Relaxed crystal structures

KTb2AgSe4 (Cmcm), relaxed in r2SCAN+rVV10:
{"group": "Cmcm", "cell": {"a": 4.166, "b": 13.85, "c": 14.636}, "sites": [["K", "4c", 0, 0.1216, 0.25], ["Ag", "4c", 0, 0.8401, 0.25], ["Tb", "8f", 0, 0.3681, 0.0677], ["Se", "4a", 0, 0, 0], ["Se", "4c", 0, 0.4506, 0.25], ["Se", "8f", 0, 0.2683, 0.605]]}

Rb2AgAsSe4 (Fddd), relaxed in r2SCAN+rVV10:
{"group": "Fddd", "origin": 2, "cell": {"a": 6.591, "b": 13.192, "c": 23.018}, "sites": [["As", "8a", 0.125, 0.125, 0.125], ["Ag", "8b", 0.125, 0.125, 0.625], ["Rb", "16g", 0.125, 0.125, 0.3094], ["Se", "32h", 0.3327, 0.2255, 0.184]]}

Rb2AgTaSe4 (Fddd), relaxed in r2SCAN+rVV10:
{"group": "Fddd", "origin": 2, "cell": {"a": 6.084, "b": 13.824, "c": 24.105}, "sites": [["Ta", "8a", 0.125, 0.125, 0.125], ["Ag", "8b", 0.125, 0.125, 0.625], ["Rb", "16g", 0.125, 0.125, 0.3065], ["Se", "32h", 0.3443, 0.2286, 0.1837]]}

Cs2AgVSe4 (Fddd), relaxed in r2SCAN+rVV10:
{"group": "Fddd", "origin": 2, "cell": {"a": 5.996, "b": 14.309, "c": 24.684}, "sites": [["V", "8a", 0.125, 0.125, 0.125], ["Ag", "8b", 0.125, 0.125, 0.625], ["Cs", "16g", 0.125, 0.125, 0.3065], ["Se", "32h", 0.3346, 0.2203, 0.1803]]}

Cs2AgNbSe4 (Fddd), relaxed in r2SCAN+rVV10:
{"group": "Fddd", "origin": 2, "cell": {"a": 6.098, "b": 14.424, "c": 25.069}, "sites": [["Nb", "8a", 0.125, 0.125, 0.125], ["Ag", "8b", 0.125, 0.125, 0.625], ["Cs", "16g", 0.125, 0.125, 0.3058], ["Se", "32h", 0.3465, 0.2239, 0.1816]]}

Rb2AgVSe4 (P42/nnm), relaxed in r2SCAN+rVV10:
{"group": "P4_2/nnm", "origin": 1, "cell": {"a": 5.828, "c": 13.47}, "sites": [["V", "2a", 0, 0, 0], ["Ag", "2b", 0, 0, 0.5], ["Rb", "4f", 0.75, 0.75, 0.75], ["Se", "8m", 0.2239, 0.2239, 0.1]]}

Cs2AgVSe4 (Ibam), relaxed in r2SCAN+rVV10:
{"group": "Ibam", "cell": {"a": 6.068, "b": 12.265, "c": 13.644}, "sites": [["V", "4a", 0, 0, 0.25], ["Ag", "4b", 0.5, 0, 0.25], ["Cs", "8j", 0.2858, 0.1341, 0], ["Se", "16k", 0.2067, 0.1133, 0.3474]]}

Rb2AgVSe4 (Ibam), relaxed in r2SCAN+rVV10:
{"group": "Ibam", "cell": {"a": 5.993, "b": 11.734, "c": 13.257}, "sites": [["V", "4a", 0, 0, 0.25], ["Ag", "4b", 0.5, 0, 0.25], ["Rb", "8j", 0.2815, 0.1292, 0], ["Se", "16k", 0.2072, 0.119, 0.3507]]}
